Relaxed structures: amorphous SiO2/HfO2 with an oxide layer of 75% Nd and 25% W

Each slab has the added oxide between SiO2 below and HfO2 above. Learned potentials melted, quenched and relaxed it. DFT then relaxed only its middle, for up to 12 steps.

A slab (Hf24Nd6O111Si24W2), relaxed in r2SCAN:
167
Lattice="10.5 0 0 0 10.5 0 0 0 30" pbc="T T F"
O 7.79 6.24 5.475
O 4.939 6.402 5.527
O 10.41 6.859 5.466
O 6.233 4.165 5.7
O 9.533 4.225 5.806
O 0.733 9.463 5.837
O 2.525 7.428 5.85
O 2.498 0.951 6.015
Si 6.339 5.727 6.031
O 10.414 1.648 6.122
O 7.831 2.153 6.097
Si 9.263 5.832 6.058
Si 0.988 7.881 6.186
O 5.089 1.95 6.259
Si 1.001 0.464 6.463
Si 9.294 2.764 6.531
Si 6.422 2.822 6.568
Si 3.802 6.824 6.642
Si 3.625 1.691 6.927
O 2.949 3.075 7.414
O 6.349 5.993 7.637
O 4.55 7.909 7.607
O 3.467 5.588 7.676
O 9.305 6.053 7.682
O 0.857 7.606 7.788
O 1.061 4.887 8.025
O 0.977 0.293 8.069
O 7.126 8.416 8.112
O 3.947 0.714 8.161
O 9.174 3.035 8.155
O 6.599 3.22 8.155
Si 2.572 4.368 8.288
Si 5.906 7.375 8.342
Si 0.24 6.236 8.418
O 9.079 9.995 8.801
O 6.504 0.295 8.905
Si 7.905 3.385 9.132
Si 7.565 9.588 9.131
Si 10.478 0.207 9.308
Si 4.996 0.681 9.432
O 3.07 4.114 9.794
O 7.81 4.862 9.794
O 10.219 1.682 9.943
O 5.879 6.846 9.857
O 0.251 6.328 10.021
O 4.826 2.124 10.162
O 7.835 2.328 10.382
Si 6.621 5.615 10.613
O 0.754 10.01 10.573
O 4.749 10.068 10.6
Si 4.26 3.514 10.742
O 7.192 9.092 10.673
O 5.484 4.527 10.982
Si 9.209 2.056 11.196
Si 0.846 6.336 11.546
O 2.192 7.311 11.504
Si 5.753 9.177 11.568
O 1.491 1.877 11.825
Si 0.696 0.462 11.914
O 7.292 6.239 11.949
O 4.777 7.851 11.898
O 1.269 4.773 11.981
O 9.502 0.677 12.089
O 9.532 3.259 12.163
O 3.517 3.376 12.177
Si 1.924 3.343 12.453
O 10.249 6.983 12.526
Si 3.307 7.724 12.614
O 6.255 9.658 13.008
O 0.968 10.088 13.204
Nd 9.415 8.853 13.44
Si 7.104 6.243 13.548
O 3.382 9.02 13.585
O 2.873 6.504 13.726
O 1.612 3.112 14.03
O 5.508 6.224 13.967
O 7.547 4.861 14.248
Nd 9.571 3.719 14.308
O 7.678 7.561 14.274
O 8.025 1.869 14.466
O 5.319 2.574 14.805
O 0.805 7.799 14.942
Nd 5.527 8.581 14.877
Nd 1.984 9.9 15.229
Hf 5.466 4.692 15.303
W 2.029 6.601 15.414
O 0.756 5.108 15.548
W 6.757 1.908 15.669
O 10.177 10.062 15.679
O 3.416 4.79 15.824
O 3.376 7.853 15.884
Hf 1.956 3.202 16.021
O 6.285 0.137 16.119
O 0.105 2.377 16.195
O 6.897 3.608 16.405
O 2.826 1.398 16.493
O 5.837 6.092 16.655
Hf 10.002 0.719 17.252
O 8.097 1.509 17.257
O 1.702 6.737 17.275
O 1.744 3.99 17.975
O 1.623 9.964 17.978
O 5.239 1.518 18.142
Nd 10.346 5.63 18.076
O 5.021 9.477 18.098
Hf 3.492 0.45 18.231
O 5.199 4.088 18.218
O 8.584 4.164 18.175
Nd 3.606 5.703 18.217
O 8.7 9.759 18.187
Hf 6.887 5.367 18.267
Hf 6.823 0.209 18.364
O 8.282 6.86 18.503
O 10.404 1.925 19.112
O 5.636 6.641 19.253
O 0.107 7.366 19.505
O 3.18 1.873 19.562
O 3.119 7.418 19.618
Hf 1.561 8.725 19.645
Hf 5.16 2.901 19.711
Hf 8.686 2.977 19.717
Hf 8.838 8.427 19.675
O 7.07 1.7 19.795
Hf 1.569 3.098 19.754
Hf 4.925 8.348 19.781
O 6.861 9.403 20.074
O 3.372 9.861 20.149
O 3.337 4.325 20.202
O 6.901 4.295 20.171
O 10.411 4.348 20.189
O 10.364 9.742 20.275
O 1.623 3.242 21.836
O 5.121 3.24 21.836
O 8.622 3.241 21.837
O 1.62 8.491 21.837
O 5.122 8.491 21.839
O 8.622 8.491 21.839
O 1.623 0.516 22.032
O 5.125 0.516 22.032
O 8.622 0.515 22.037
O 1.625 5.767 22.029
O 5.121 5.766 22.032
O 8.623 5.764 22.036
Hf 3.373 4.652 22.321
Hf 6.871 4.653 22.321
Hf 10.374 4.652 22.32
Hf 3.372 9.903 22.321
Hf 6.872 9.902 22.326
Hf 10.373 9.902 22.324
Hf 1.624 1.989 23.419
Hf 5.123 1.987 23.419
Hf 8.622 1.987 23.421
Hf 1.624 7.236 23.419
Hf 5.122 7.237 23.422
Hf 8.623 7.237 23.422
O 3.374 0.84 23.846
O 10.373 0.84 23.846
O 3.372 3.28 23.792
O 6.869 3.279 23.791
O 10.373 3.279 23.79
O 3.373 6.089 23.848
O 6.871 6.09 23.846
O 10.376 6.087 23.845
O 3.369 8.53 23.791
O 6.872 8.529 23.797
O 10.373 8.527 23.794
O 6.872 0.84 23.85

A slab (Hf24Nd6O111Si24W2), relaxed in r2SCAN:
167
Lattice="10.5 0 0 0 10.5 0 0 0 30" pbc="T T F"
O 7.074 5.351 5.412
O 8.519 3.264 5.483
O 4.987 6.878 5.572
O 9.658 9.838 5.604
O 0.181 1.954 5.752
O 0.359 4.674 5.764
O 2.232 6.563 5.842
O 10.15 7.222 5.775
O 5.812 2.971 5.851
O 3.707 4.437 5.887
O 7.643 7.976 5.853
Si 7.146 3.866 6.081
Si 6.57 6.749 6.063
Si 9.993 3.36 6.175
Si 3.713 6.039 6.235
Si 0.732 6.16 6.344
Si 9.18 8.419 6.28
Si 0.029 0.477 6.403
O 3.584 1.677 6.495
Si 4.358 3.107 6.584
O 1.559 10.446 6.612
Si 2.772 0.63 7.454
O 7.267 3.893 7.705
O 6.54 6.491 7.651
O 9.779 0.637 7.848
O 9.819 3.483 7.786
O 3.912 6.239 7.839
O 9.44 8.628 7.899
O 0.684 6.24 7.974
O 3.672 9.899 8.055
O 4.418 3.445 8.155
O 2.139 1.494 8.682
Si 8.556 4.02 8.66
Si 5.299 6.483 8.663
Si 9.726 9.904 8.924
O 8.817 5.601 8.983
Si 10.388 6.023 9.362
O 5.185 7.929 9.362
Si 4.064 9.145 9.466
Si 4.522 3.767 9.726
O 0.601 9.778 9.711
O 5.275 5.262 9.808
O 8.457 10.229 9.859
Si 2.251 2.163 10.144
O 8.708 3.205 10.056
O 2.755 8.392 10.073
O 2.915 3.715 10.202
O 0.368 4.752 10.281
O 0.275 7.279 10.306
O 4.834 10.202 10.368
O 5.149 2.574 10.585
Si 1.235 8.581 10.635
O 0.723 2.255 10.706
Si 10.074 3.433 10.937
O 3.069 1.257 11.165
Si 4.885 1.039 11.328
Si 7.977 0.167 11.357
O 6.611 0.97 11.528
O 9.057 1.117 12.098
O 1.166 9.037 12.139
O 7.938 9.198 12.102
O 7.206 4.621 12.284
Nd 6.509 6.512 12.363
O 10.018 3.682 12.489
Nd 1.944 4.796 12.598
Nd 0.663 0.61 12.818
O 4.13 6.05 12.766
O 4.614 0.603 12.907
O 1.918 2.75 13.533
Nd 7.855 2.903 13.522
O 8.669 7.287 13.538
O 0.543 6.216 13.632
Si 8.336 8.893 13.664
O 9.457 9.874 14.258
Si 4.86 1.193 14.377
O 5.704 2.528 14.354
O 6.89 8.93 14.398
W 4.208 6.423 14.613
O 2.754 5.162 14.736
O 6.019 6.251 14.675
O 3.736 8.075 14.688
W 9.732 6.269 14.858
Si 1.984 2.205 15.041
O 8.702 4.863 14.952
O 0.728 1.184 15.147
O 3.368 1.32 15.105
O 5.409 0.169 15.547
O 8.36 2.09 15.751
Si 6.487 9.494 15.883
O 9.064 7.449 16.097
Hf 9.551 0.378 16.253
O 0.522 5.981 16.3
O 2.165 3.105 16.362
O 4.099 6.091 16.56
O 7.826 9.975 16.575
Hf 2.288 5.117 16.797
O 5.827 8.352 16.816
O 0.151 9.482 17.182
Nd 7.281 6.207 17.263
Nd 3.907 1.428 17.47
Hf 7.671 2.64 17.602
O 6.217 4.154 17.832
O 8.856 4.263 17.9
O 2.217 6.912 17.932
Hf 0.184 7.677 17.852
Hf 4.184 7.83 17.942
O 3.322 9.746 17.908
O 6.081 1.298 18.094
O 9.271 1.298 18.071
O 2.292 4.41 18.701
O 9.216 6.642 18.72
O 5.536 6.542 18.767
O 2.273 1.47 19.072
O 1.016 8.249 19.628
Hf 5.626 4.737 19.734
O 7.689 2.679 19.775
O 4.583 2.923 19.831
Hf 9.284 4.79 19.76
Hf 2.368 9.922 19.763
O 3.571 8.133 19.863
Hf 5.919 1.316 20.107
Hf 9.354 1.285 20.076
O 0.068 3.02 20.089
Hf 2.252 6.58 20.09
Hf 2.109 3.069 20.159
O 0.521 0.21 20.546
O 4.177 0.218 20.503
O 7.46 5.231 20.479
O 0.605 5.48 20.548
O 7.607 0.24 20.555
O 3.854 5.375 20.583
O 2.281 1.564 22.191
O 5.786 1.56 22.191
O 9.284 1.563 22.194
O 2.281 6.814 22.193
O 5.786 6.811 22.188
O 9.287 6.812 22.188
O 2.284 4.285 22.387
O 5.784 4.283 22.381
O 9.285 4.284 22.39
O 2.283 9.536 22.39
O 5.785 9.533 22.384
O 9.283 9.535 22.385
Hf 4.035 0.148 22.673
Hf 0.532 0.15 22.677
Hf 7.534 0.15 22.675
Hf 0.535 5.4 22.676
Hf 4.034 5.399 22.672
Hf 7.535 5.398 22.671
Hf 2.284 2.812 23.776
Hf 5.784 2.813 23.774
Hf 9.284 2.812 23.78
Hf 2.283 8.063 23.778
Hf 5.785 8.061 23.774
Hf 9.283 8.062 23.774
O 4.034 1.516 24.145
O 4.036 6.765 24.146
O 7.535 6.767 24.144
O 0.534 1.518 24.151
O 7.534 1.518 24.15
O 0.534 3.96 24.204
O 4.035 3.958 24.199
O 7.53 3.96 24.201
O 0.532 6.767 24.151
O 0.531 9.21 24.202
O 4.035 9.207 24.2
O 7.533 9.209 24.201

A slab (Hf24Nd6O111Si24W2), relaxed in r2SCAN:
167
Lattice="10.5 0 0 0 10.5 0 0 0 30" pbc="T T F"
O 1.726 0.815 5.376
O 8.563 4.352 5.43
O 8.873 7.211 5.509
O 9.904 9.843 5.497
O 4.494 1.259 5.575
O 7.326 1.817 5.7
O 9.898 2.016 5.734
O 2.766 3.223 5.758
Si 0.227 0.651 6.038
O 5.592 3.574 5.981
O 6.58 5.995 6.038
Si 2.967 1.622 6.068
Si 8.563 2.838 6.115
Si 8.208 5.837 6.086
Si 5.797 2.002 6.243
O 1.761 5.754 6.262
Si 9.53 8.482 6.325
Si 2.728 4.519 6.711
Si 5.654 4.928 6.847
O 0.451 7.987 6.879
O 4.114 5.325 6.972
Si 1.43 6.865 7.413
O 8.553 8.902 7.538
O 0.432 0.506 7.654
O 2.876 1.287 7.663
O 8.455 3.114 7.729
O 8.64 5.703 7.657
O 5.712 1.647 7.814
O 2.737 7.598 8.043
O 2.188 3.916 8.126
O 6.353 4.644 8.293
Si 7.969 4.474 8.503
Si 1.719 0.686 8.638
O 0.811 6.047 8.665
Si 8.082 9.222 9.036
O 6.681 10.021 8.956
Si 6.01 0.962 9.211
Si 1.876 4.948 9.332
O 2.206 9.854 9.351
O 7.731 7.703 9.589
Si 2.558 8.296 9.56
O 1.294 1.649 9.84
O 3.29 5.581 9.839
O 4.635 0.816 10.041
O 8.517 4.48 10.009
O 6.951 1.957 10.096
O 8.927 9.93 10.235
O 3.991 8.073 10.274
O 1.238 4.159 10.599
O 1.474 7.875 10.702
O 5.77 6.404 10.859
Si 4.162 6.562 10.86
Si 7.125 7.289 11.033
Si 1.502 2.61 11.137
O 3.159 2.614 11.405
Si 4.131 1.24 11.52
Si 8.544 4.7 11.638
Si 6.968 2.072 11.716
O 7.1 8.717 11.835
Si 8.336 9.82 11.825
O 8.039 6.238 11.864
O 3.377 0.083 12.245
O 7.511 3.523 12.185
Nd 1.158 10.01 12.22
O 7.746 0.781 12.274
O 0.747 1.918 12.338
O 5.414 1.998 12.261
O 3.579 6.172 12.3
O 9.91 4.638 12.44
Nd 1.121 6.287 12.471
O 9.547 9.415 12.732
Nd 3.931 3.954 13.31
O 1.89 4.515 13.611
O 1.162 7.966 13.991
O 3.416 2.076 14.562
O 1.663 10.328 14.586
O 8.465 5.05 14.711
Nd 0.132 3.715 14.791
O 5.762 3.772 14.909
O 5.854 6.672 14.884
Si 2.86 0.719 15.254
W 6.81 5.203 15.282
Si 1.031 8.908 15.302
O 4.224 10.328 15.518
O 10.039 1.743 15.65
O 10.04 9.243 15.825
Nd 4.61 8.238 16.285
O 1.369 4.698 16.465
O 2.038 8.515 16.529
Nd 5.041 1.917 16.603
Hf 9.259 0.388 16.663
O 2.421 1.226 16.717
O 7.362 1.255 16.854
O 6.932 5.139 17.015
O 6.672 8.555 17.302
O 3.657 7.113 18.118
O 0.07 0.289 18.248
O 3.227 3.113 18.282
Hf 1.789 4.706 18.322
O 5.312 0.371 18.388
O 8.505 6.77 18.518
O 0.593 3.125 18.57
O 5.856 3.165 18.556
O 0.858 6.588 18.58
Hf 1.892 1.474 18.665
O 8.353 3.144 18.677
Hf 2.067 8.255 18.68
O 8.153 10.015 18.691
O 2.744 10.124 18.774
Hf 7.142 1.431 18.946
W 7.332 8.197 18.948
Hf 7.223 4.82 19.039
O 6.146 6.649 18.974
O 3.363 5.029 19.911
Hf 4.438 3.221 20.039
Hf 9.808 3.151 20.123
Hf 9.971 6.626 20.07
Hf 4.472 6.65 20.066
Hf 9.771 10.226 20.094
Hf 4.359 10.309 20.069
O 3.291 1.546 20.284
O 3.43 8.339 20.334
O 0.692 8.516 20.343
O 6.06 8.712 20.293
O 8.617 1.375 20.398
O 8.686 4.988 20.377
O 8.678 8.361 20.368
O 0.658 1.378 20.518
O 0.669 4.887 20.503
O 5.861 1.457 20.586
O 5.871 4.808 20.576
O 4.793 3.188 22.189
O 10.043 3.188 22.183
O 4.79 6.691 22.189
O 10.041 6.689 22.184
O 4.789 10.189 22.19
O 10.04 10.188 22.184
O 2.072 3.189 22.382
O 7.32 3.19 22.386
O 2.069 6.689 22.383
O 7.318 6.692 22.387
O 2.068 10.189 22.383
O 7.317 10.19 22.387
Hf 0.957 1.439 22.667
Hf 6.207 1.44 22.675
Hf 0.959 4.937 22.668
Hf 6.208 4.94 22.673
Hf 0.956 8.438 22.668
Hf 6.205 8.44 22.676
Hf 3.543 3.188 23.773
Hf 8.795 3.189 23.771
Hf 3.541 6.688 23.773
Hf 8.794 6.689 23.77
Hf 3.54 10.188 23.774
Hf 8.794 10.189 23.771
O 4.838 1.438 24.146
O 10.089 1.44 24.138
O 4.838 4.938 24.143
O 10.09 4.937 24.138
O 4.837 8.439 24.148
O 10.089 8.439 24.141
O 2.396 1.44 24.196
O 7.648 1.44 24.199
O 2.397 4.939 24.197
O 7.65 4.941 24.198
O 2.396 8.439 24.195
O 7.649 8.441 24.2

A slab (Hf24Nd6O111Si24W2), relaxed in r2SCAN:
167
Lattice="10.5 0 0 0 10.5 0 0 0 29" pbc="T T F"
O 9.453 1.031 5.039
O 0.976 9.902 5.031
O 2.692 1.472 5.051
O 9.105 8.671 5.237
O 3.424 9.337 5.224
O 3.265 4.152 5.274
O 4.354 6.725 5.297
O 8.498 3.562 5.42
Si 9.963 10.041 5.55
Si 2.359 10.477 5.646
O 0.69 3.065 5.669
O 5.934 4.643 5.709
Si 9.647 2.476 5.834
Si 2.338 2.895 5.801
O 8.193 6.123 5.764
Si 4.397 5.188 5.912
Si 4.208 8.184 6.044
Si 7.524 4.675 6.149
O 5.645 8.907 6.322
Si 8.807 7.499 6.37
O 10.143 7.243 7.234
O 9.979 10.101 7.172
O 2.252 0.192 7.278
O 9.347 2.107 7.397
O 2.799 2.696 7.358
O 3.351 7.867 7.397
O 7.481 0.161 7.524
O 3.961 5.355 7.48
O 7.769 8.031 7.477
Si 6.704 9.219 7.507
O 7.533 4.379 7.735
Si 9.003 0.622 7.954
Si 2.952 1.328 8.222
Si 3.072 6.487 8.232
O 1.5 6.109 8.366
O 4.458 0.77 8.486
Si 0.249 7.059 8.7
O 6.029 9.198 8.977
Si 7.452 4.205 9.339
O 9.226 0.526 9.543
O 0.821 8.348 9.519
O 2.187 1.476 9.625
Si 5.007 10.263 9.613
O 9.658 6.449 9.733
O 3.592 6.689 9.735
O 6.527 2.96 9.823
O 8.986 3.85 9.769
O 6.768 5.527 10.008
O 3.836 9.351 10.2
O 1.238 3.723 10.517
O 4.013 3.029 10.606
O 5.575 0.728 10.788
Si 2.423 2.585 10.806
Si 3.829 7.86 10.814
Si 5.489 2.395 10.931
Si 10.14 3.636 10.888
Si 9.568 0.579 11.147
Si 0.953 8.609 11.116
Si 9.418 6.436 11.341
O 5.287 7.442 11.418
O 0.394 10.094 11.408
O 9.927 2.15 11.5
Si 6.448 6.252 11.457
O 2.404 8.038 11.665
O 7.942 6.907 11.775
O 9.843 4.944 11.893
O 8.347 0.092 12.046
O 10.448 7.566 11.988
O 2.296 2.023 12.271
O 5.949 2.459 12.48
O 6.052 5.253 12.606
O 4.506 9.592 13.056
Nd 6.551 0.385 13.312
O 1.835 9.855 13.935
O 10.008 1.313 14.179
Nd 5.49 3.966 14.333
Nd 1.793 2.088 14.381
Nd 0.366 8 14.529
W 3.488 9.367 14.476
O 3.248 3.908 14.707
O 2.997 7.665 14.763
O 8.521 7.672 14.965
O 5.532 1.741 15.188
O 8.066 3.167 15.225
O 7.97 0.259 15.452
O 3.162 0.579 15.489
W 9.145 1.772 15.636
O 5.048 9.709 15.694
O 6.027 5.704 15.915
O 0.214 2.872 16.029
O 0.579 6.275 15.962
Si 4.68 0.774 16.142
Nd 8.363 5.481 16.062
Nd 2.861 5.642 16.094
O 10.272 9.43 16.182
Hf 8.278 8.892 16.428
O 9.566 1.268 17.47
O 3.916 7.274 17.489
O 4.386 1.357 17.608
O 9.152 7.356 17.58
O 6.824 8.022 17.695
O 6.961 1.399 17.842
O 4.397 4.48 17.77
O 1.647 1.145 17.892
O 1.716 4.625 17.912
O 9.662 4.605 17.862
O 7.041 4.522 17.951
Hf 5.604 6.292 17.967
O 1.429 8.118 18.023
Hf 0.539 9.944 18.044
Hf 0.418 2.887 18.184
Hf 0.339 6.322 18.25
Hf 5.693 2.882 18.332
O 9.206 9.682 18.789
Hf 8.109 0.98 19.347
Hf 3.098 7.942 19.327
O 3.971 9.72 19.331
Hf 3.072 0.967 19.424
Hf 8.06 7.973 19.432
Hf 3.101 4.544 19.484
Hf 8.357 4.541 19.513
O 9.422 2.716 19.555
O 4.209 2.75 19.711
O 4.272 6.25 19.701
O 6.877 6.308 19.79
O 9.462 6.321 19.791
O 6.91 2.845 19.948
O 1.653 2.879 19.851
O 1.688 6.274 19.861
O 1.466 9.979 19.888
O 7.051 9.79 19.958
O 2.799 1.061 21.55
O 2.799 4.554 21.548
O 2.797 8.059 21.545
O 8.05 1.06 21.551
O 8.048 4.557 21.553
O 8.046 8.058 21.55
O 0.271 1.063 21.746
O 5.521 1.056 21.739
O 0.269 4.559 21.744
O 5.52 4.552 21.744
O 0.269 8.059 21.746
O 5.519 8.054 21.742
Hf 1.388 2.811 22.034
Hf 6.638 2.805 22.032
Hf 1.383 6.308 22.029
Hf 6.634 6.304 22.033
Hf 1.385 9.811 22.032
Hf 6.636 9.806 22.032
Hf 4.053 1.054 23.133
Hf 9.302 1.06 23.137
Hf 4.05 4.552 23.134
Hf 9.301 4.557 23.137
Hf 4.048 8.054 23.131
Hf 9.298 8.057 23.136
O 2.758 2.809 23.509
O 8.007 2.808 23.509
O 2.754 6.309 23.501
O 8.003 6.311 23.508
O 2.755 9.806 23.505
O 8.004 9.808 23.508
O 5.2 2.801 23.558
O 10.45 2.811 23.562
O 5.195 6.303 23.557
O 10.446 6.307 23.558
O 5.197 9.805 23.555
O 10.446 9.81 23.557

A slab (Hf24Nd6O111Si24W2), relaxed in r2SCAN:
167
Lattice="10.5 0 0 0 10.5 0 0 0 30" pbc="T T F"
O 9.097 1.572 5.43
O 8.231 4.339 5.518
O 7.171 6.848 5.52
O 8.261 9.441 5.575
O 0.413 10.182 5.819
Si 9.341 0.075 6.081
Si 8.939 3.014 6.222
O 5.529 4.785 6.19
Si 7.1 5.345 6.2
Si 7.196 8.347 6.208
O 5.653 8.899 6.226
O 3.192 10.084 6.171
O 5.599 0.946 6.404
O 2.897 3.779 6.643
O 10.487 3.394 6.733
Si 4.717 10.113 6.791
Si 1.708 10.411 6.803
O 1.726 1.472 7.241
O 7.702 2.66 7.245
Si 4.393 4.19 7.249
Si 1.526 3.075 7.307
Si 6.295 1.896 7.542
O 9.164 0.213 7.699
O 7.702 8.119 7.737
O 7.541 5.536 7.76
O 5.116 2.912 7.944
O 1.435 9.415 8.059
O 4.487 10.1 8.4
O 4.138 5.215 8.482
O 6.744 0.899 8.734
Si 7.386 6.855 8.704
O 1.603 3.578 8.84
Si 8.28 0.438 9.019
O 5.848 6.997 9.203
Si 1.491 9.761 9.679
O 8.933 1.69 9.804
Si 4.881 5.75 9.805
O 8.397 6.65 9.921
O 0.781 0.673 10.042
O 8.165 9.668 10.033
Si 4.457 10.463 9.992
O 2.977 9.878 10.303
O 4.785 1.506 10.36
Si 1.659 3.787 10.436
O 0.662 8.601 10.431
O 5.322 4.326 10.517
Si 10.213 1.624 10.787
O 5.547 9.52 10.827
O 3.96 6.569 10.869
O 0.337 3.084 11.02
O 2.975 3.107 11.02
O 1.712 5.301 11.019
Si 4.596 2.946 11.162
Si 7.126 9.422 11.238
Si 8.372 6.675 11.54
Si 2.748 6.203 11.888
O 7.324 7.931 11.886
Si 0.469 8.171 11.985
O 7.939 5.251 12.14
O 9.843 7.012 12.057
O 9.682 1.08 12.206
O 7.261 0.012 12.439
O 1.903 7.5 12.422
O 7.6 2.632 12.702
O 4.897 2.858 12.707
O 3.602 0.119 12.902
Si 8.28 1.196 13.018
O 0.111 9.302 13.025
Si 8.142 4.071 13.262
O 3.369 5.837 13.351
Nd 4.962 9.165 13.515
O 9.708 3.685 13.555
Nd 3.563 1.862 14.176
O 1.087 5.205 14.305
O 8.543 0.889 14.581
O 7.426 4.558 14.594
Si 0.198 3.937 14.808
W 2.264 6.588 14.852
O 3.448 8.1 14.953
O 7.043 8.829 15.025
Nd 10.452 9.949 15.073
O 1.215 2.72 15.234
O 4.847 0.209 15.335
O 0.847 7.592 15.402
O 2.038 0.276 15.767
O 9.78 4.342 16.076
O 2.652 5.816 16.345
O 6.225 6.397 16.345
Nd 6.901 0.706 16.413
O 8.698 6.778 16.479
W 7.242 7.902 16.545
Hf 7.67 4.713 16.553
Hf 3.51 9.495 16.602
O 3.841 2.806 16.71
O 6.672 2.976 16.78
O 8.778 9.543 16.888
Hf 2.082 1.99 17.105
O 5.39 8.819 17.109
Nd 0.302 6.139 17.553
O 2.446 8.157 17.811
O 3.181 0.401 18.011
O 0.449 1.166 18.04
O 1.255 3.8 18.104
O 8.49 1.28 18.345
Hf 5.073 3.285 18.278
O 8.964 4.519 18.352
O 6.427 4.904 18.357
O 5.666 1.213 18.548
O 7.217 7.893 18.465
Nd 4.95 6.975 18.663
Hf 9.808 10.061 18.692
O 10.181 8.066 18.808
Hf 9.962 2.824 18.885
O 3.897 4.922 18.888
O 3.423 2.483 19.564
Hf 4.111 0.5 19.802
Hf 1.797 8.264 19.779
Hf 2.288 4.234 19.893
O 1.52 6.209 19.901
O 3.624 9.037 19.936
Hf 7.254 1.216 19.978
Hf 7.609 4.687 20.023
O 8.489 9.916 20.136
Hf 8.122 7.84 20.223
O 8.57 2.86 20.336
O 6.06 3.003 20.331
O 0.753 9.875 20.295
O 0.709 3.016 20.445
O 8.981 6.143 20.404
O 6.324 6.479 20.477
O 5.876 10.201 20.5
O 2.025 1.132 22.069
O 7.277 1.139 22.076
O 2.027 4.636 22.07
O 7.277 4.63 22.075
O 2.027 8.134 22.074
O 7.276 8.134 22.075
O 4.749 1.135 22.265
O 9.998 1.133 22.264
O 4.749 4.633 22.268
O 10 4.635 22.267
O 4.75 8.133 22.269
O 9.998 8.134 22.268
Hf 0.614 2.884 22.551
Hf 5.867 2.884 22.561
Hf 0.615 6.385 22.556
Hf 5.864 6.383 22.558
Hf 0.614 9.884 22.555
Hf 5.864 9.885 22.556
Hf 3.278 1.132 23.654
Hf 8.53 1.134 23.659
Hf 3.277 4.632 23.657
Hf 8.53 4.633 23.66
Hf 3.279 8.133 23.658
Hf 8.529 8.133 23.658
O 1.984 2.885 24.024
O 7.235 2.887 24.038
O 1.984 6.384 24.031
O 7.235 6.385 24.031
O 1.984 9.888 24.029
O 7.234 9.887 24.029
O 4.425 2.881 24.083
O 9.678 2.883 24.079
O 4.425 6.382 24.082
O 9.676 6.384 24.082
O 4.425 9.883 24.08
O 9.676 9.884 24.082
